Relaxed crystal structures

BeSnSb2 (P-4m2), relaxed in r2SCAN+rVV10:
{"group": "P-4m2", "cell": {"a": 4.307, "c": 6.043}, "sites": [["Be", "1a", 0, 0, 0], ["Sn", "1c", 0.5, 0.5, 0.5], ["Sb", "2g", 0, 0.5, 0.2034]]}

ReGa2Sn (P42/mnm), relaxed in r2SCAN+rVV10:
{"group": "P4_2/mnm", "cell": {"a": 6.772, "c": 6.854}, "sites": [["Re", "4f", 0.345, 0.345, 0], ["Sn", "4c", 0, 0.5, 0], ["Ga", "8j", 0.1518, 0.1518, 0.2609]]}

Mg2IrSn (P42/mnm), relaxed in r2SCAN+rVV10:
{"group": "P4_2/mnm", "cell": {"a": 6.731, "c": 7.524}, "sites": [["Ir", "4f", 0.3499, 0.3499, 0], ["Sn", "4c", 0, 0.5, 0], ["Mg", "8j", 0.1617, 0.1617, 0.264]]}

BeSnTe2 (P3m1), relaxed in r2SCAN+rVV10:
{"group": "P3m1", "cell": {"a": 4.157, "c": 7.572}, "sites": [["Sn", "1a", 0, 0, 0], ["Te", "1b", "1/3", "2/3", 0.2238], ["Be", "1b", "1/3", "2/3", 0.5525], ["Te", "1c", "2/3", "1/3", 0.6486]]}

MgSnTe2 (P63mc), relaxed in r2SCAN+rVV10:
{"group": "P6_3mc", "cell": {"a": 4.339, "c": 14.371}, "sites": [["Te", "2a", 0, 0, 0], ["Mg", "2b", "1/3", "2/3", 0.108], ["Te", "2b", "1/3", "2/3", 0.7279], ["Sn", "2b", "1/3", "2/3", 0.3621]]}

TcGa2Sn (P42/mnm), relaxed in r2SCAN+rVV10:
{"group": "P4_2/mnm", "cell": {"a": 6.753, "c": 6.816}, "sites": [["Tc", "4f", 0.3447, 0.3447, 0], ["Sn", "4c", 0, 0.5, 0], ["Ga", "8j", 0.1507, 0.1507, 0.2606]]}

TcGa2Sn (P21/c), relaxed in r2SCAN+rVV10:
{"group": "P2_1/n", "cell": {"a": 6.628, "b": 6.631, "c": 7.105, "beta": 91.5}, "sites": [["Tc", "4e", 0.3389, 0.3393, 0.9945], ["Ga", "2c", 0, 0.5, 0], ["Ga", "2b", 0, 0.5, 0.5], ["Sn", "4e", 0.1498, 0.1506, 0.2577], ["Ga", "4e", 0.8355, 0.836, 0.2765]]}

ReAl2Sn (P21/c), relaxed in r2SCAN:
{"group": "P2_1/n", "cell": {"a": 6.673, "b": 6.691, "c": 7.125, "beta": 92.16}, "sites": [["Re", "4e", 0.3394, 0.3389, 0.9965], ["Al", "2c", 0, 0.5, 0], ["Al", "2b", 0, 0.5, 0.5], ["Sn", "4e", 0.1473, 0.1529, 0.258], ["Al", "4e", 0.8336, 0.8384, 0.2776]]}

MnGa2Sn (P21/c), relaxed in r2SCAN:
{"group": "P2_1/n", "cell": {"a": 6.444, "b": 6.443, "c": 7.189, "beta": 92.03}, "sites": [["Mn", "4e", 0.3482, 0.3487, 0.9906], ["Ga", "2c", 0, 0.5, 0], ["Ga", "2b", 0, 0.5, 0.5], ["Sn", "4e", 0.1519, 0.1516, 0.2468], ["Ga", "4e", 0.8231, 0.8307, 0.2741]]}

TcGa2Sn (P-421m), relaxed in r2SCAN+rVV10:
{"group": "P-42_1m", "cell": {"a": 6.623, "c": 7.095}, "sites": [["Tc", "4e", 0.3399, 0.8399, 0.7414], ["Sn", "4e", 0.1661, 0.6661, 0.0255], ["Ga", "4e", 0.1502, 0.6502, 0.4901], ["Ga", "4d", 0, 0, 0.2857]]}

TcGa2Sn (Cmce), relaxed in r2SCAN+rVV10:
{"group": "Cmce", "cell": {"a": 15.166, "b": 6.471, "c": 6.479}, "sites": [["Tc", "8d", 0.0895, 0, 0], ["Sn", "8f", 0, 0.1486, 0.3513], ["Ga", "16g", 0.1669, 0.2658, 0.2336]]}

TcGa2Ge (Cmce), relaxed in r2SCAN+rVV10:
{"group": "Cmce", "cell": {"a": 14.817, "b": 6.251, "c": 6.252}, "sites": [["Tc", "8d", 0.0828, 0, 0], ["Ge", "8f", 0, 0.1389, 0.3612], ["Ga", "16g", 0.1648, 0.2594, 0.2403]]}
